Relaxed surfaces of NLiTa4Ti9S25 (P3)

Miller indices refer to the conventional cell with roughly a = 12.2 Å, c = 6.0 Å. A slab's termination, or an adsorbate's site, needn't be the most stable one. Unless it was free, the lattice is the bulk crystal's, which may come from another functional.

A (0001) slab (2 Li, 2 N, 50 S, 8 Ta and 18 Ti atoms), relaxed in r2SCAN with the first 40 atoms held:
80
Lattice="12.2618 0 0 -6.1309 10.619 0 0 0 25.6348" pbc="T T F"
S -0.927 3.789 10.332
S 2.357 4.639 10.329
S -3.292 6.258 10.329
S 0 7.079 10.332
S 3.313 7.922 10.332
S -2.387 9.527 10.332
S 0.935 10.341 10.329
S 10.327 0.558 10.431
S 1.45 1.397 10.431
S 4.712 2.157 10.366
S 8.037 3.002 10.366
S 5.643 5.46 10.366
S 6.615 8.665 10.431
Li 6.131 3.54 12.002
S 6.614 1.611 13.633
S 0.929 3.232 13.642
S 4.219 4.086 13.633
S 7.56 4.922 13.633
S -3.796 8.198 13.642
S 2.867 9.807 13.642
S 3.272 0.816 13.662
S 9.919 2.426 13.662
S -1.41 5.725 13.656
S 1.878 6.535 13.656
S 5.201 7.377 13.662
S -0.468 8.978 13.656
N 0 0 14.311
Ta -0.436 1.823 15.046
Ta 4.77 9.33 15.046
Ta -4.334 10.085 15.046
Ti 5.222 0.215 15.1
Ti 8.508 1.093 15.11
Ti 2.824 2.704 15.11
Ta 6.131 3.54 15.09
Ti 9.465 4.415 15.1
Ti 0.469 5.189 15.093
Ti 3.706 5.989 15.1
Ti 7.061 6.822 15.11
Ti -1.871 7.618 15.093
Ti 1.402 8.431 15.093
S 3.27 0.815 7.484
S 6.615 1.611 7.46
S 9.921 2.424 7.484
S 0.931 3.231 7.465
S 4.218 4.085 7.46
S 7.559 4.924 7.46
S -1.414 5.725 7.477
S 1.88 6.532 7.477
S 5.202 7.38 7.484
S -3.798 8.197 7.465
S -0.466 8.981 7.477
S 2.867 9.81 7.465
N 0 0 8.137
Ta 6.131 3.54 8.848
Ti 5.223 0.221 8.919
Ti 8.492 1.092 8.936
Ta -0.439 1.822 8.868
Ti 2.831 2.718 8.936
Ti 9.459 4.413 8.919
Ti 0.467 5.19 8.912
Ti 3.711 5.985 8.919
Ti 7.07 6.809 8.936
Ti -1.87 7.619 8.912
Ti 1.402 8.429 8.912
Ta 4.772 9.327 8.868
Ta -4.333 10.088 8.868
S -0.928 3.788 16.516
S 2.357 4.639 16.515
S -3.292 6.258 16.515
S 0 7.079 16.517
S 3.314 7.922 16.516
S -2.387 9.528 16.516
S 0.935 10.341 16.515
S 10.328 0.556 16.615
S 1.448 1.397 16.615
S 4.714 2.158 16.572
S 8.036 3.004 16.572
S 5.642 5.458 16.572
S 6.617 8.666 16.615
Li 6.131 3.54 18.004

A (0001) slab (2 Li, 2 N, 50 S, 8 Ta and 18 Ti atoms), relaxed in r2SCAN with the first 39 atoms held:
80
Lattice="12.2618 0 0 -6.1309 10.619 0 0 0 25.6941" pbc="T T F"
Ti 5.222 0.215 10.548
Ta -0.436 1.823 10.494
Ta 6.131 3.54 10.538
Ti 9.465 4.415 10.548
Ti 0.469 5.189 10.541
Ti 3.706 5.989 10.548
Ti -1.871 7.618 10.541
Ti 1.402 8.431 10.541
Ta 4.77 9.33 10.494
Ta -4.334 10.085 10.494
Ti 8.508 1.093 10.558
Ti 2.824 2.704 10.558
Ti 7.061 6.822 10.558
S 4.712 2.157 11.996
S 8.037 3.002 11.996
S -0.927 3.789 11.963
S 2.357 4.639 11.959
S 5.643 5.46 11.996
S -3.292 6.258 11.959
S 0 7.079 11.963
S 3.313 7.922 11.963
S -2.387 9.527 11.963
S 0.935 10.341 11.959
S 10.327 0.558 12.061
S 1.45 1.397 12.061
S 6.615 8.665 12.061
Li 6.131 3.54 13.633
S 3.272 0.816 15.292
S 6.614 1.611 15.263
S 9.919 2.426 15.292
S 0.929 3.232 15.272
S 4.219 4.086 15.263
S 7.56 4.922 15.263
S -1.41 5.725 15.287
S 1.878 6.535 15.287
S 5.201 7.377 15.292
S -3.796 8.198 15.272
S -0.468 8.978 15.287
S 2.867 9.807 15.272
Li 6.131 3.54 7.63
S 3.273 0.815 9.105
S 6.611 1.611 9.054
S 9.92 2.427 9.105
S 0.931 3.231 9.087
S 4.221 4.088 9.054
S 7.561 4.92 9.054
S -1.412 5.726 9.103
S 1.878 6.533 9.103
S 5.2 7.377 9.105
S -3.798 8.197 9.087
S -0.466 8.979 9.103
S 2.867 9.809 9.087
N 0 0 9.758
N 0 0 15.937
Ti 5.216 0.222 16.726
Ti 8.5 1.097 16.736
Ta -0.438 1.821 16.674
Ti 2.831 2.71 16.736
Ti 9.462 4.406 16.726
Ti 0.469 5.189 16.718
Ti 3.715 5.991 16.726
Ti 7.062 6.813 16.736
Ti -1.872 7.618 16.718
Ti 1.402 8.431 16.718
Ta 4.773 9.329 16.674
Ta -4.335 10.088 16.674
Ta 6.131 3.54 16.778
S -0.929 3.787 18.141
S 2.356 4.64 18.134
S -3.29 6.258 18.134
S 0 7.079 18.139
S 3.315 7.921 18.141
S -2.387 9.529 18.141
S 0.934 10.34 18.134
S 10.326 0.559 18.238
S 1.452 1.397 18.238
S 4.711 2.159 18.169
S 8.036 3.001 18.169
S 5.645 5.459 18.169
S 6.615 8.663 18.238
